Relaxed structures from a DFT study of interstitial H in amorphous In-Ga oxide (In:Ga = 1:1)

They can include metastable forms and reference structures, such as a clean host or a free molecule. Learned potentials proposed many of the starting structures, and made any amorphous part.

A periodic cell (Ga36HIn36O108, charge +1), relaxed in HSE06:
181
Lattice="13.2311 0 0 0 13.2311 0 0 0 13.2311" pbc="T T T"
O 8.138 9.587 0.027
In 3.13 0.761 0.099
Ga 0.915 3.379 0.074
O 3.163 11.752 0.052
H 13.151 11.87 0.09
O 6.751 3.829 0.206
In 11.306 1.117 0.292
O 9.095 5.094 0.338
O 6.814 6.667 0.271
In 4.801 10.578 0.463
In 10.975 4.429 0.823
O 4.302 8.53 0.847
O 12.521 5.702 0.919
O 12.83 2.502 1.031
O 1.827 4.532 1.136
O 9.282 11.733 1.088
O 4.66 5.591 1.349
O 12.4 12.914 1.339
Ga 7.621 5.145 1.423
O 1.823 7.499 1.361
Ga 0.219 8.948 1.373
O 6.264 11.557 1.494
In 6.013 2.47 1.651
O 11.861 10.003 1.684
O 2.019 0.708 1.847
O 9.83 1.274 1.865
In 5.589 7.357 2.044
O 1.59 10 1.951
In 7.869 10.32 2.022
Ga 3.393 4.553 2.119
O 4.079 2.872 2.317
Ga 2.986 8.794 2.288
In 0.751 5.925 2.439
Ga 9.355 12.838 2.55
O 4.234 0.036 2.553
In 2.463 11.886 2.619
In 0.168 1.115 2.714
O 3.968 10.384 2.719
Ga 12.126 11.551 2.681
O 7.211 3.855 2.781
O 10.444 4.059 2.816
O 7.217 6.345 2.838
O 12.898 7.896 2.851
Ga 11.03 8.697 2.89
O 9.289 9.213 2.929
Ga 5.967 12.701 2.927
O 6.727 1.183 3.139
O 6.597 8.949 3.23
Ga 3.288 1.507 3.306
Ga 10.332 2.321 3.322
O 10.329 6.948 3.382
O 0.47 12.143 3.501
O 7.927 12.063 3.507
O 2.488 5.263 3.551
O 3.995 7.808 3.621
O 10.717 12.279 3.668
O 1.627 2.139 3.989
Ga 10.993 5.39 4.027
O 11.907 1.693 4.054
O 12.819 5.333 4.062
In 8.429 7.675 4.056
Ga 6.69 4.963 4.205
O 11.784 9.806 4.281
In 5.087 9.803 4.397
O 9.279 1.553 4.632
Ga 0.014 8.576 4.575
O 5.518 11.94 4.639
O 4.899 5.052 4.742
Ga 3.43 6.334 4.726
Ga 7.446 1.792 4.793
O 2.662 12.367 4.783
O 4.243 1.541 4.988
O 1.493 7.18 5.004
O 1.23 9.794 5.165
O 7.749 6.064 5.282
In 10.963 0.268 5.404
Ga 1.065 11.618 5.377
O 6.901 3.43 5.514
Ga 4.204 12.981 5.544
In 7.5 11.939 5.585
Ga 1.429 2.737 5.675
O 10.573 4.764 5.69
Ga 0.159 5.986 5.704
O 9.242 8.673 5.793
O 12.257 7.624 5.86
In 4.75 3.348 6.008
In 10.735 10.137 5.982
O 12.671 12.32 6.014
O 3.973 9.693 6.134
O 6.997 0.63 6.168
O 0.195 3.99 6.322
O 6.788 10.099 6.256
O 9.539 11.909 6.422
In 2.29 8.537 6.498
In 8.646 4.767 6.555
O 3.568 6.815 6.564
O 2.764 3.532 6.703
O 1.438 1.347 6.957
In 11.484 3.345 6.998
O 11.717 1.281 7.128
Ga 8.032 8.918 7.097
O 4.49 12.838 7.345
Ga 0.041 0.223 7.375
O 9.445 3.029 7.354
O 1.533 11.497 7.378
O 0.424 6.373 7.513
Ga 12.571 7.928 7.703
In 5.226 9.398 7.681
O 11.934 9.861 7.656
O 6.694 7.99 7.888
O 4.724 2.49 8.007
Ga 2.849 2.074 8.136
In 6.116 0.805 8.154
O 1.033 8.879 8.161
In 0.916 4.58 8.345
O 8.691 5.816 8.301
Ga 3.905 6.35 8.332
Ga 9.044 11.748 8.296
O 8.927 9.858 8.389
O 5.474 5.37 8.545
Ga 0.206 10.75 8.576
O 7.344 12.303 8.585
In 3.112 12.007 8.683
O 12.132 4.158 8.854
O 7.11 2.563 8.951
Ga 8.934 2.645 9.032
O 11.314 7.613 9.009
O 3.834 8.147 8.987
O 13.066 12.591 8.993
O 2.633 5.398 9.206
O 4.857 10.605 9.323
O 2.635 0.661 9.363
Ga 5.808 3.784 9.44
In 7.088 6.603 9.412
O 10.463 11.676 9.385
O 1.767 2.961 9.473
In 10.659 9.537 9.571
O 9.545 1.021 9.655
In 10.17 6.03 9.736
In 11.463 0.118 10.062
In 1.802 8.655 10.081
O 2.022 10.894 10.138
O 9.649 3.844 10.239
O 12.83 9.776 10.222
O 5.568 0.373 10.283
In 6.373 11.717 10.428
Ga 1.396 1.403 10.636
O 8.779 7.421 10.557
O 12.743 1.642 10.749
Ga 4.762 9.114 10.671
O 6.951 4.87 10.804
O 4.827 3.202 10.905
In 11.822 3.566 10.865
O 5.988 7.745 10.88
In 2.696 4.211 10.972
Ga 8.835 0.48 11.298
O 1.376 7.067 11.306
O 11.261 5.583 11.426
Ga 5.782 1.693 11.545
O 8.144 12.024 11.484
O 3.19 9.034 11.633
O 10.51 10.053 11.713
O 7.675 1.81 11.797
O 0.462 4.355 11.77
O 5.663 10.349 11.812
O 1.723 0.101 11.885
O 3.728 5.685 11.927
Ga 1.94 11.538 11.871
O 10.502 0.003 11.993
In 8.498 3.782 12.009
Ga 12.299 9.903 12.008
In 12.924 6.415 12.224
In 7.67 7.989 12.156
O 2.237 2.508 12.258
In 5.604 5.265 12.44
O 10.618 2.94 12.624
Ga 9.207 11.001 12.637
O 0.233 11.189 12.667
In 2.902 7.321 12.807
O 12.825 8.434 12.943
O 5.12 1.34 13.223

A periodic cell (Ga36HIn36O108, charge +1), relaxed in r2SCAN:
181
Lattice="13.2311 0 0 0 13.2311 0 0 0 13.2311" pbc="T T T"
O 8.18 9.617 0.012
In 3.034 0.728 0.108
Ga 0.861 3.449 0.061
O 6.731 3.844 0.183
O 6.848 6.688 0.221
O 3.118 11.736 0.192
In 11.256 1.1 0.304
O 9.097 5.091 0.289
In 4.822 10.59 0.45
In 10.967 4.356 0.759
O 12.59 5.522 0.848
O 4.308 8.543 0.835
O 12.771 2.57 1.017
O 1.875 4.586 1.057
O 9.306 11.762 1.127
O 1.805 7.613 1.243
Ga 0.218 9.054 1.167
O 4.625 5.658 1.276
Ga 7.646 5.13 1.394
O 6.276 11.577 1.496
O 12.307 13.075 1.518
In 5.994 2.461 1.621
O 11.877 10.088 1.682
O 1.991 0.758 1.904
O 9.775 1.275 1.907
In 5.651 7.386 1.976
In 7.901 10.332 2.011
Ga 3.399 4.588 2.089
O 4.079 2.914 2.338
Ga 3 8.753 2.296
In 0.726 5.99 2.366
O 4.223 0.056 2.578
O 12.837 7.862 2.634
O 1.41 9.776 2.567
Ga 9.371 12.835 2.622
O 3.934 10.384 2.677
Ga 12.125 11.617 2.675
In 2.453 11.91 2.673
In 0.133 1.226 2.759
O 7.223 3.841 2.761
O 10.371 4.051 2.756
O 7.251 6.344 2.802
Ga 11.084 8.671 2.842
O 9.341 9.223 2.918
Ga 5.959 12.704 2.936
O 6.702 1.193 3.137
O 6.624 8.962 3.21
Ga 3.275 1.544 3.319
Ga 10.276 2.339 3.345
O 2.476 5.352 3.504
O 10.338 6.948 3.458
O 7.912 12.064 3.531
O 4.045 7.803 3.603
O 0.462 12.176 3.561
O 10.705 12.216 3.786
O 1.615 2.229 4.003
Ga 10.972 5.333 3.963
O 12.805 5.314 3.997
O 11.862 1.778 4.137
In 8.444 7.712 4.061
Ga 0.41 8.9 4.061
Ga 6.718 4.978 4.167
O 11.907 9.664 4.271
In 5.088 9.803 4.382
O 9.232 1.541 4.652
O 4.918 5.03 4.683
Ga 3.524 6.316 4.668
O 5.494 11.94 4.651
Ga 7.4 1.797 4.788
O 1.322 7.371 4.833
O 2.655 12.415 4.815
O 4.235 1.574 5.004
O 7.734 6.095 5.278
O 1.144 9.886 5.415
Ga 1.052 11.703 5.439
In 10.922 0.346 5.481
O 6.904 3.454 5.518
O 10.505 4.67 5.602
Ga 0.11 6.084 5.586
In 7.489 11.948 5.611
Ga 4.206 13.012 5.568
Ga 1.403 2.804 5.695
H 10.998 7.525 5.793
O 9.406 8.715 5.802
In 10.901 10.354 5.894
In 4.736 3.379 6.038
O 11.917 7.363 6.069
O 3.95 9.631 6.106
O 12.564 12.283 6.072
O 6.929 0.646 6.162
O 6.828 10.056 6.191
O 0.166 4.088 6.311
In 8.597 4.705 6.521
O 3.482 6.743 6.487
In 2.229 8.473 6.52
O 9.526 11.957 6.452
O 2.74 3.604 6.715
O 1.417 1.386 6.957
In 11.479 3.374 6.986
Ga 8.111 8.911 7.057
O 11.754 1.309 7.21
O 9.441 2.965 7.321
Ga 0.068 0.198 7.439
O 0.615 6.571 7.351
O 1.465 11.703 7.432
O 4.46 12.834 7.372
In 5.255 9.371 7.634
O 11.914 9.839 7.66
O 6.742 7.948 7.789
Ga 12.584 7.976 7.768
O 4.671 2.497 8.031
In 6.077 0.801 8.161
Ga 2.784 2.109 8.172
O 8.747 5.822 8.232
O 1.041 8.983 8.206
In 0.911 4.706 8.286
Ga 3.913 6.337 8.28
Ga 9.026 11.727 8.312
O 5.484 5.345 8.451
O 8.85 9.842 8.454
O 7.315 12.289 8.544
Ga 0.163 10.777 8.604
O 12.082 4.352 8.82
In 3.112 12.032 8.767
O 7.086 2.556 8.914
O 3.877 8.123 8.905
Ga 8.912 2.59 8.996
O 11.436 7.587 9.144
O 13.045 12.605 9.08
O 2.625 5.433 9.188
In 7.135 6.6 9.347
O 4.872 10.576 9.296
O 2.61 0.703 9.44
O 1.653 2.992 9.441
Ga 5.78 3.779 9.413
O 10.463 11.636 9.368
In 10.596 9.485 9.625
O 9.489 0.97 9.661
In 10.233 5.966 9.68
In 11.408 0.082 10.102
In 1.768 8.729 10.136
O 9.641 3.799 10.177
O 12.816 9.808 10.23
O 2.046 10.918 10.203
O 5.515 0.339 10.275
In 6.377 11.686 10.405
O 8.863 7.459 10.486
Ga 4.8 9.078 10.622
Ga 1.332 1.342 10.7
O 6.955 4.864 10.739
O 12.686 1.629 10.773
In 11.814 3.542 10.817
O 6.045 7.723 10.828
O 4.794 3.197 10.882
In 2.655 4.176 10.936
Ga 8.776 0.479 11.321
O 1.324 7.13 11.335
Ga 5.711 1.671 11.533
O 11.184 5.484 11.47
O 8.114 12.015 11.498
O 3.26 8.989 11.601
O 0.473 4.366 11.697
O 10.547 10.124 11.72
O 7.605 1.805 11.79
O 3.739 5.676 11.811
O 5.68 10.314 11.801
In 8.487 3.766 11.964
Ga 12.328 9.808 12.029
Ga 1.87 11.409 12.014
O 1.538 13.209 11.963
O 10.431 13.167 12.032
In 7.743 8.018 12.109
O 2.149 2.445 12.237
In 12.857 6.401 12.185
In 5.615 5.295 12.385
O 10.536 2.859 12.569
Ga 9.264 11.065 12.653
In 2.938 7.279 12.769
O 0.615 10.409 12.914
O 12.409 8.254 13.01
O 5.043 1.334 13.214

A periodic cell (Ga36HIn36O108, charge +1), relaxed in HSE06:
181
Lattice="13.2311 0 0 0 13.2311 0 0 0 13.2311" pbc="T T T"
Ga 0.862 3.464 0.043
O 8.159 9.577 0.018
In 3.018 0.724 0.089
O 6.719 3.817 0.19
O 6.802 6.659 0.226
O 3.092 11.736 0.205
In 11.27 1.14 0.304
O 9.061 5.109 0.28
In 4.793 10.62 0.529
In 10.942 4.427 0.737
O 12.602 5.524 0.814
O 4.305 8.549 0.842
O 12.805 2.556 0.996
O 1.859 4.561 1.086
O 9.287 11.727 1.118
O 1.805 7.594 1.226
Ga 0.199 9.055 1.163
O 4.65 5.611 1.316
Ga 7.611 5.128 1.393
O 6.278 11.556 1.548
O 12.325 13.097 1.496
In 5.983 2.455 1.64
O 11.88 10.083 1.72
O 2.016 0.753 1.899
O 9.775 1.252 1.889
In 5.626 7.371 1.986
In 7.899 10.31 2.022
Ga 3.386 4.571 2.1
Ga 2.984 8.733 2.291
O 4.084 2.906 2.366
In 0.713 5.985 2.359
O 4.228 0.035 2.608
O 12.832 7.855 2.62
O 1.403 9.749 2.553
Ga 12.15 11.645 2.638
Ga 9.38 12.811 2.599
In 0.158 1.246 2.722
O 10.399 4.04 2.727
O 3.91 10.372 2.69
In 2.455 11.911 2.688
O 7.218 3.841 2.753
O 7.233 6.343 2.803
Ga 11.082 8.659 2.864
O 9.329 9.186 2.91
Ga 5.968 12.705 2.963
O 6.705 1.192 3.146
O 6.608 8.953 3.219
Ga 3.283 1.526 3.328
Ga 10.283 2.327 3.312
O 2.465 5.361 3.497
O 10.331 6.927 3.46
O 7.931 12.062 3.539
O 0.483 12.161 3.538
O 4.033 7.784 3.588
O 10.724 12.208 3.752
O 1.623 2.208 4.008
Ga 10.971 5.314 3.959
O 12.801 5.325 4.001
O 11.87 1.755 4.077
In 8.441 7.684 4.056
Ga 0.407 8.898 4.058
Ga 6.72 4.957 4.168
O 11.891 9.592 4.321
In 5.079 9.796 4.376
O 9.254 1.544 4.64
O 4.925 5.006 4.684
Ga 3.537 6.289 4.651
O 5.501 11.92 4.663
Ga 7.424 1.784 4.797
O 2.661 12.411 4.826
O 1.276 7.382 4.856
O 4.244 1.546 5.012
O 7.741 6.072 5.265
In 10.955 0.33 5.424
O 1.186 9.889 5.383
Ga 1.065 11.695 5.444
O 6.906 3.436 5.513
O 10.493 4.636 5.583
Ga 0.089 6.09 5.599
In 7.496 11.937 5.603
Ga 4.213 12.99 5.582
Ga 1.401 2.798 5.694
H 10.967 7.501 5.82
O 9.366 8.695 5.804
In 10.857 10.3 5.902
In 4.743 3.345 6.016
O 11.862 7.299 6.131
O 3.983 9.576 6.098
O 12.605 12.312 6.051
O 6.945 0.627 6.164
O 6.83 10.082 6.246
O 0.166 4.075 6.316
O 3.434 6.697 6.448
O 9.532 11.931 6.43
In 8.608 4.725 6.531
In 2.233 8.468 6.514
O 2.758 3.577 6.695
O 1.413 1.388 6.959
In 11.468 3.376 6.983
O 11.739 1.322 7.14
Ga 8.097 8.923 7.081
Ga 0.044 0.228 7.417
O 9.437 3.003 7.351
O 0.582 6.549 7.371
O 1.484 11.665 7.442
O 4.471 12.812 7.389
O 11.915 9.844 7.635
In 5.242 9.356 7.663
O 6.737 7.956 7.816
Ga 12.567 7.964 7.79
O 4.68 2.494 8.015
In 6.083 0.813 8.16
Ga 2.789 2.12 8.157
O 8.723 5.821 8.249
Ga 3.872 6.309 8.232
O 1.015 8.969 8.193
In 0.885 4.696 8.293
Ga 9.026 11.737 8.29
O 5.457 5.364 8.488
O 8.882 9.854 8.451
Ga 0.171 10.781 8.593
O 7.341 12.335 8.576
O 12.079 4.319 8.819
O 3.764 8.11 8.775
In 3.09 12.056 8.77
O 7.082 2.571 8.927
Ga 8.907 2.621 9.019
O 13.041 12.629 9.046
O 2.598 5.435 9.187
O 11.397 7.622 9.157
O 4.945 10.545 9.339
O 10.456 11.692 9.349
O 2.614 0.72 9.426
O 1.668 3 9.429
Ga 5.778 3.791 9.425
In 7.111 6.605 9.369
In 10.647 9.566 9.598
O 9.518 1.024 9.69
In 10.211 5.991 9.692
In 1.948 8.679 10.017
In 11.425 0.105 10.102
O 9.624 3.833 10.205
O 12.767 9.896 10.2
O 2.086 10.888 10.197
O 5.523 0.372 10.276
In 6.405 11.752 10.423
O 8.814 7.362 10.534
Ga 1.338 1.358 10.687
O 12.698 1.658 10.75
In 11.81 3.561 10.821
O 6.912 4.877 10.767
O 6.082 7.82 10.833
Ga 4.909 9.211 10.755
O 4.788 3.204 10.889
In 2.651 4.18 10.925
Ga 8.812 0.496 11.335
O 1.325 7.216 11.31
O 11.222 5.51 11.445
Ga 5.715 1.686 11.549
O 8.149 12.031 11.505
O 3.316 8.98 11.576
O 0.495 4.393 11.684
O 10.542 10.12 11.715
O 7.614 1.808 11.795
O 3.704 5.66 11.868
O 5.666 10.484 11.888
O 1.574 13.202 11.921
In 8.465 3.776 11.967
Ga 12.339 9.807 11.997
Ga 1.867 11.396 12.003
O 10.475 13.226 12.027
O 2.141 2.448 12.222
In 12.886 6.425 12.158
In 7.77 7.945 12.155
In 5.572 5.244 12.421
O 10.553 2.907 12.585
In 2.92 7.312 12.743
Ga 9.238 11.013 12.654
O 0.599 10.422 12.905
O 12.414 8.264 12.991
O 5.022 1.343 13.219

A periodic cell (Ga36HIn36O108, charge +1), relaxed in r2SCAN:
181
Lattice="13.2311 0 0 0 13.2311 0 0 0 13.2311" pbc="T T T"
In 3.135 0.806 0.093
Ga 0.862 3.3 0.111
O 3.074 11.78 0.087
H 13.099 11.893 0.149
O 6.764 3.803 0.173
O 6.779 6.605 0.174
In 11.271 1.058 0.298
O 9.12 5.084 0.3
In 4.777 10.675 0.489
In 10.976 4.32 0.833
O 4.289 8.611 0.808
O 1.779 4.579 1.032
O 12.406 5.736 0.985
O 12.744 2.514 1.094
O 4.421 5.754 1.12
O 9.284 11.75 1.067
Ga 0.244 8.963 1.326
Ga 7.631 5.142 1.356
O 1.823 7.533 1.36
O 12.392 12.895 1.367
O 6.277 11.642 1.474
In 6.031 2.436 1.62
O 11.866 10.007 1.611
O 1.998 0.796 1.84
O 9.82 1.278 1.881
In 5.597 7.39 1.929
Ga 3.349 4.574 2.024
O 1.567 10.023 2.007
In 7.854 10.347 1.993
O 4.074 2.915 2.238
Ga 2.988 8.836 2.282
In 0.724 5.96 2.409
O 4.23 0.087 2.538
In 2.448 11.931 2.606
Ga 9.363 12.832 2.557
O 7.197 3.864 2.735
O 3.98 10.432 2.708
Ga 12.131 11.501 2.728
In 0.14 1.09 2.771
O 10.376 4.047 2.824
O 7.183 6.354 2.758
O 12.886 7.914 2.808
Ga 11.038 8.697 2.828
O 9.306 9.242 2.871
Ga 5.963 12.73 2.941
O 6.727 1.204 3.156
O 6.607 8.964 3.17
Ga 3.282 1.565 3.285
O 10.312 6.956 3.317
Ga 10.325 2.313 3.353
O 2.466 5.248 3.485
O 7.927 12.067 3.504
O 0.474 12.171 3.518
O 4.022 7.813 3.554
O 10.726 12.301 3.682
O 1.628 2.174 3.994
O 12.79 5.325 4.016
Ga 10.959 5.402 3.985
In 8.42 7.702 3.993
O 11.902 1.728 4.126
Ga 6.684 4.985 4.146
O 11.822 9.881 4.195
In 5.119 9.819 4.381
Ga 0.052 8.635 4.506
Ga 3.417 6.343 4.626
O 5.518 11.976 4.646
O 9.269 1.54 4.653
O 4.885 5.048 4.656
Ga 7.445 1.812 4.802
O 2.668 12.419 4.785
O 1.492 7.216 4.912
O 4.239 1.601 4.98
O 7.745 6.087 5.217
O 1.262 9.821 5.17
Ga 1.112 11.637 5.439
In 10.962 0.264 5.456
O 6.913 3.468 5.498
Ga 4.208 13.03 5.547
Ga 0.123 6.045 5.614
In 7.526 11.954 5.589
Ga 1.444 2.745 5.687
O 10.566 4.794 5.664
O 9.299 8.685 5.716
O 12.252 7.705 5.78
In 4.757 3.404 6.014
In 10.819 10.135 5.976
O 12.71 12.345 6.026
O 3.993 9.694 6.103
O 6.989 0.649 6.165
O 6.818 10.078 6.175
O 0.176 3.989 6.261
O 9.573 11.922 6.418
In 8.62 4.746 6.496
O 3.56 6.776 6.45
In 2.311 8.541 6.492
O 2.749 3.616 6.742
In 11.481 3.341 6.949
O 1.46 1.387 7.005
Ga 8.079 8.885 7.019
O 11.732 1.27 7.205
O 9.441 2.984 7.273
Ga 0.073 0.214 7.417
O 0.407 6.412 7.406
O 1.604 11.467 7.41
O 4.483 12.883 7.351
Ga 12.585 7.99 7.647
In 5.284 9.421 7.643
O 12.024 9.86 7.642
O 6.719 7.94 7.755
O 4.737 2.527 8.016
In 6.127 0.794 8.147
Ga 2.868 2.154 8.181
In 0.907 4.61 8.22
O 8.71 5.826 8.219
Ga 3.999 6.298 8.17
O 1.113 8.807 8.259
O 8.954 9.828 8.325
Ga 9.059 11.724 8.285
O 5.506 5.297 8.445
O 7.334 12.245 8.526
In 3.142 12.072 8.745
O 12.105 4.237 8.803
O 3.967 8.078 8.829
Ga 0.414 10.703 8.793
O 7.143 2.526 8.906
Ga 8.963 2.583 8.959
O 11.376 7.587 8.973
O 13.136 12.57 9.022
O 2.487 5.772 9.132
In 7.125 6.634 9.348
O 4.847 10.597 9.293
O 2.653 0.772 9.419
Ga 5.844 3.745 9.418
O 10.45 11.647 9.403
O 1.814 3.152 9.492
O 9.559 0.966 9.606
In 10.218 5.996 9.63
In 10.672 9.504 9.561
In 2.025 7.878 9.893
In 11.505 0.084 10.029
O 9.664 3.797 10.156
O 12.731 9.827 10.236
O 2.002 10.987 10.152
O 5.567 0.348 10.258
In 6.374 11.682 10.404
O 8.854 7.447 10.479
Ga 1.426 1.515 10.674
O 12.764 1.666 10.666
O 7.041 4.894 10.707
Ga 4.731 9.126 10.658
In 11.765 3.531 10.805
O 6.084 7.871 10.767
O 4.989 3.202 10.964
In 2.324 4.553 11.044
Ga 8.866 0.438 11.263
O 11.176 5.558 11.408
Ga 5.838 1.65 11.536
O 1.403 6.64 11.463
O 3.122 8.75 11.454
O 8.137 11.995 11.463
O 3.853 5.778 11.613
O 7.724 1.771 11.787
O 10.47 9.974 11.754
O 5.506 10.418 11.807
O 1.659 0.185 11.933
O 0.269 4.262 11.854
Ga 1.855 11.611 11.866
In 8.54 3.764 11.956
Ga 12.277 9.927 12.013
O 10.528 13.175 11.963
In 7.734 7.942 12.111
O 2.237 2.604 12.235
In 5.601 5.11 12.289
In 12.781 6.411 12.291
O 10.578 2.871 12.587
Ga 9.197 10.976 12.628
O 0.184 11.226 12.695
In 3.04 7.184 12.91
O 12.905 8.439 12.878
O 5.156 1.284 13.214
O 8.051 9.595 13.226

A periodic cell (Ga36HIn36O108, charge +1), relaxed in HSE06:
181
Lattice="13.2311 0 0 0 13.2311 0 0 0 13.2311" pbc="T T T"
In 3.127 0.809 0.087
Ga 0.856 3.308 0.11
O 3.093 11.789 0.061
H 13.1 11.899 0.134
O 6.739 3.791 0.171
O 6.74 6.587 0.177
In 11.285 1.079 0.298
O 9.087 5.072 0.3
In 4.768 10.672 0.482
In 10.948 4.356 0.831
O 4.288 8.61 0.807
O 12.405 5.734 0.979
O 12.767 2.486 1.085
O 1.757 4.562 1.07
O 4.405 5.754 1.146
O 9.268 11.722 1.055
Ga 7.591 5.143 1.346
O 1.816 7.528 1.349
Ga 0.239 8.963 1.336
O 12.398 12.898 1.348
O 6.263 11.608 1.488
In 6.013 2.437 1.627
O 11.871 10.005 1.637
O 2.018 0.777 1.841
O 9.823 1.26 1.865
In 5.57 7.375 1.946
Ga 3.335 4.574 2.038
O 1.576 10.022 1.979
In 7.849 10.328 1.987
O 4.069 2.918 2.255
Ga 2.981 8.831 2.271
In 0.717 5.963 2.413
Ga 9.37 12.812 2.531
O 4.231 0.072 2.561
In 2.454 11.924 2.627
In 0.158 1.082 2.749
O 7.171 3.87 2.721
O 3.966 10.424 2.708
Ga 12.147 11.517 2.708
O 10.401 4.034 2.82
O 7.166 6.354 2.758
O 12.893 7.921 2.822
Ga 11.035 8.702 2.849
O 9.289 9.204 2.846
Ga 5.966 12.723 2.936
O 6.726 1.198 3.145
O 6.592 8.957 3.174
Ga 3.288 1.556 3.288
Ga 10.332 2.295 3.332
O 10.319 6.951 3.333
O 2.458 5.265 3.494
O 4.004 7.808 3.548
O 7.934 12.059 3.487
O 0.487 12.166 3.504
O 10.734 12.294 3.656
O 1.635 2.15 4.001
O 12.791 5.348 4.026
Ga 10.964 5.392 3.986
In 8.418 7.679 3.981
O 11.907 1.696 4.081
Ga 6.68 4.966 4.15
O 11.797 9.861 4.223
In 5.109 9.82 4.364
Ga 0.039 8.632 4.53
O 9.279 1.538 4.64
Ga 3.419 6.341 4.634
O 5.528 11.961 4.639
O 4.887 5.043 4.674
Ga 7.456 1.798 4.797
O 2.68 12.396 4.8
O 1.476 7.224 4.948
O 4.245 1.585 4.98
O 7.76 6.06 5.2
O 1.253 9.819 5.179
In 10.983 0.244 5.417
O 6.908 3.448 5.486
Ga 1.129 11.629 5.463
Ga 4.224 13.018 5.544
Ga 0.113 6.053 5.633
In 7.54 11.944 5.562
Ga 1.45 2.74 5.686
O 10.577 4.792 5.666
O 9.261 8.669 5.709
O 12.246 7.711 5.81
In 4.764 3.379 5.998
In 10.793 10.078 5.995
O 12.752 12.379 6.017
O 4.014 9.652 6.087
O 7.003 0.626 6.156
O 6.825 10.105 6.211
O 0.186 3.982 6.259
O 9.582 11.902 6.392
In 8.644 4.777 6.508
O 3.54 6.769 6.451
In 2.31 8.549 6.495
O 2.767 3.597 6.731
O 1.456 1.399 7.016
In 11.482 3.349 6.953
Ga 8.072 8.902 7.032
O 11.712 1.284 7.145
O 9.445 3.03 7.296
Ga 0.047 0.259 7.408
O 0.349 6.38 7.434
O 1.643 11.421 7.424
O 4.495 12.886 7.351
In 5.281 9.422 7.642
O 12.029 9.864 7.637
Ga 12.582 7.986 7.675
O 6.724 7.964 7.786
O 4.752 2.522 8.002
In 6.144 0.789 8.143
Ga 2.881 2.163 8.178
In 0.905 4.593 8.217
O 8.703 5.841 8.236
Ga 3.994 6.296 8.162
O 1.114 8.781 8.264
O 8.998 9.841 8.302
Ga 9.066 11.735 8.257
O 5.494 5.301 8.471
O 7.357 12.267 8.554
In 3.151 12.093 8.743
O 12.137 4.173 8.803
O 3.961 8.077 8.807
Ga 0.45 10.725 8.801
O 7.15 2.519 8.907
Ga 8.967 2.612 8.974
O 11.345 7.626 8.993
O 13.132 12.592 8.996
O 2.481 5.772 9.128
O 4.867 10.595 9.291
O 2.657 0.785 9.413
Ga 5.846 3.732 9.412
In 7.101 6.628 9.357
O 10.451 11.695 9.381
O 1.835 3.165 9.49
In 10.722 9.577 9.533
O 9.588 1.01 9.627
In 10.177 6.053 9.672
In 2.045 7.856 9.879
In 11.519 0.107 10.036
O 9.659 3.826 10.178
O 12.748 9.869 10.233
O 2.019 11.02 10.151
O 5.583 0.348 10.261
In 6.383 11.692 10.41
O 8.785 7.406 10.523
Ga 1.432 1.532 10.672
O 12.772 1.686 10.658
O 7.026 4.881 10.712
Ga 4.732 9.144 10.655
In 11.763 3.552 10.806
O 6.052 7.863 10.773
O 5.002 3.188 10.958
In 2.297 4.563 11.043
Ga 8.883 0.442 11.261
O 11.206 5.586 11.384
O 3.128 8.735 11.434
Ga 5.845 1.646 11.544
O 1.397 6.656 11.46
O 8.15 12.001 11.461
O 3.823 5.741 11.665
O 10.484 10.002 11.729
O 7.732 1.768 11.791
O 5.511 10.428 11.805
O 1.672 0.201 11.925
O 0.269 4.276 11.858
Ga 1.859 11.631 11.864
In 8.525 3.76 11.958
Ga 12.285 9.934 12.009
O 10.551 13.216 11.959
In 7.673 7.931 12.127
O 2.227 2.615 12.234
In 5.588 5.084 12.276
In 12.79 6.423 12.299
O 10.597 2.904 12.601
Ga 9.183 10.951 12.617
O 0.188 11.238 12.684
In 3.038 7.194 12.905
O 12.887 8.448 12.887
O 5.14 1.291 13.217
O 8.049 9.573 13.221
